Relaxed crystal structures

NaZnP (P4/nmm), relaxed in r2SCANh:
{"group": "P4/nmm", "origin": 2, "cell": {"a": 4.036, "c": 6.852}, "sites": [["Na", "2c", 0.25, 0.25, 0.3555], ["Zn", "2a", 0.75, 0.25, 0], ["P", "2c", 0.25, 0.25, 0.7888]]}

KMgP (P4/nmm), relaxed in r2SCANh:
{"group": "P4/nmm", "origin": 2, "cell": {"a": 4.443, "c": 7.56}, "sites": [["K", "2c", 0.25, 0.25, 0.3599], ["Mg", "2a", 0.75, 0.25, 0], ["P", "2c", 0.25, 0.25, 0.8151]]}

K2LiAlP2 (P-4m2), relaxed in r2SCANh:
{"group": "P-4m2", "cell": {"a": 4.181, "c": 7.618}, "sites": [["Al", "1a", 0, 0, 0], ["Li", "1b", 0.5, 0.5, 0], ["P", "2g", 0, 0.5, 0.1778], ["K", "2g", 0, 0.5, 0.6474]]}

NaSrP (P-62m), relaxed in r2SCANh:
{"group": "P-62m", "cell": {"a": 7.66, "c": 4.478}, "sites": [["Sr", "3g", 0.5852, 0, 0.5], ["Na", "3f", 0.2416, 0, 0], ["P", "1b", 0, 0, 0.5], ["P", "2c", "1/3", "2/3", 0]]}

LiMgP (P63mc), relaxed in r2SCANh:
{"group": "P6_3mc", "cell": {"a": 4.183, "c": 7.129}, "sites": [["Li", "2a", 0, 0, 0.275], ["Mg", "2b", "1/3", "2/3", 0.0079], ["P", "2b", "1/3", "2/3", 0.3742]]}

KLiMg2P2 (P4/nmm), relaxed in r2SCANh:
{"group": "P4/nmm", "origin": 2, "cell": {"a": 4.347, "c": 13.668}, "sites": [["Li", "2a", 0.75, 0.25, 0], ["P", "2c", 0.25, 0.25, 0.1134], ["Mg", "4f", 0.75, 0.25, 0.2184], ["P", "2c", 0.25, 0.25, 0.676], ["K", "2c", 0.25, 0.25, 0.4215]]}

Li4Mg2P2Te (P3m1), relaxed in r2SCANh:
{"group": "P3m1", "cell": {"a": 4.314, "c": 10.752}, "sites": [["Te", "1a", 0, 0, 0], ["P", "1b", "1/3", "2/3", 0.3354], ["P", "1c", "2/3", "1/3", 0.656], ["Mg", "1a", 0, 0, 0.2671], ["Mg", "1b", "1/3", "2/3", 0.5812], ["Li", "1b", "1/3", "2/3", 0.095], ["Li", "1c", "2/3", "1/3", 0.4224], ["Li", "1a", 0, 0, 0.733], ["Li", "1c", "2/3", "1/3", 0.8907]]}

K2NaAlP2 (Ibam), relaxed in r2SCANh:
{"group": "Ibam", "cell": {"a": 6.599, "b": 14.563, "c": 6.272}, "sites": [["Al", "4a", 0, 0, 0.25], ["Na", "4b", 0.5, 0, 0.25], ["P", "8j", 0.1979, 0.0911, 0], ["K", "8j", 0.739, 0.1761, 0]]}

NaLi2AlP2 (I-42d), relaxed in r2SCANh:
{"group": "I-42d", "cell": {"a": 6.091, "c": 11.61}, "sites": [["Al", "4a", 0, 0, 0], ["Na", "4b", 0, 0, 0.5], ["P", "8d", 0.1998, 0.25, 0.125], ["Li", "8c", 0, 0, 0.2552]]}

K2LiScP2 (P-4m2), relaxed in r2SCANh:
{"group": "P-4m2", "cell": {"a": 4.444, "c": 7.469}, "sites": [["Sc", "1a", 0, 0, 0], ["Li", "1b", 0.5, 0.5, 0], ["P", "2g", 0, 0.5, 0.1795], ["K", "2g", 0, 0.5, 0.6392]]}

K2LiYP2 (P-4m2), relaxed in r2SCANh:
{"group": "P-4m2", "cell": {"a": 4.61, "c": 7.599}, "sites": [["Y", "1a", 0, 0, 0], ["Li", "1b", 0.5, 0.5, 0], ["P", "2g", 0, 0.5, 0.1901], ["K", "2g", 0, 0.5, 0.6333]]}

K2NaYP2 (P-4m2), relaxed in r2SCAN:
{"group": "P-4m2", "cell": {"a": 4.765, "c": 7.601}, "sites": [["Y", "1a", 0, 0, 0], ["Na", "1b", 0.5, 0.5, 0], ["P", "2g", 0, 0.5, 0.1929], ["K", "2g", 0, 0.5, 0.6281]]}

Cs2LiYP2 (P-4m2), relaxed in r2SCAN:
{"group": "P-4m2", "cell": {"a": 4.708, "c": 8.383}, "sites": [["Y", "1a", 0, 0, 0], ["Li", "1b", 0.5, 0.5, 0], ["P", "2g", 0, 0.5, 0.1674], ["Cs", "2g", 0, 0.5, 0.6368]]}

K2LiLaP2 (P-4m2), relaxed in r2SCAN:
{"group": "P-4m2", "cell": {"a": 4.8, "c": 7.649}, "sites": [["La", "1a", 0, 0, 0], ["Li", "1b", 0.5, 0.5, 0], ["P", "2g", 0, 0.5, 0.1983], ["K", "2g", 0, 0.5, 0.63]]}

Rb2LiYP2 (P-4m2), relaxed in r2SCAN:
{"group": "P-4m2", "cell": {"a": 4.669, "c": 7.894}, "sites": [["Y", "1a", 0, 0, 0], ["Li", "1b", 0.5, 0.5, 0], ["P", "2g", 0, 0.5, 0.1798], ["Rb", "2g", 0, 0.5, 0.6345]]}

Rb2LiYP2 (P-4m2), relaxed in r2SCANh:
{"group": "P-4m2", "cell": {"a": 4.671, "c": 7.893}, "sites": [["Y", "1a", 0, 0, 0], ["Li", "1b", 0.5, 0.5, 0], ["P", "2g", 0, 0.5, 0.1798], ["Rb", "2g", 0, 0.5, 0.6345]]}

K2LiLuP2 (P-4m2), relaxed in r2SCANh:
{"group": "P-4m2", "cell": {"a": 4.532, "c": 7.559}, "sites": [["Lu", "1a", 0, 0, 0], ["Li", "1b", 0.5, 0.5, 0], ["P", "2g", 0, 0.5, 0.1865], ["K", "2g", 0, 0.5, 0.635]]}

K2LiLuP2 (Ibam), relaxed in r2SCANh:
{"group": "Ibam", "cell": {"a": 6.586, "b": 14.633, "c": 6.682}, "sites": [["Lu", "4a", 0, 0, 0.25], ["Li", "4b", 0.5, 0, 0.25], ["P", "8j", 0.2399, 0.0919, 0], ["K", "8j", 0.7021, 0.181, 0]]}
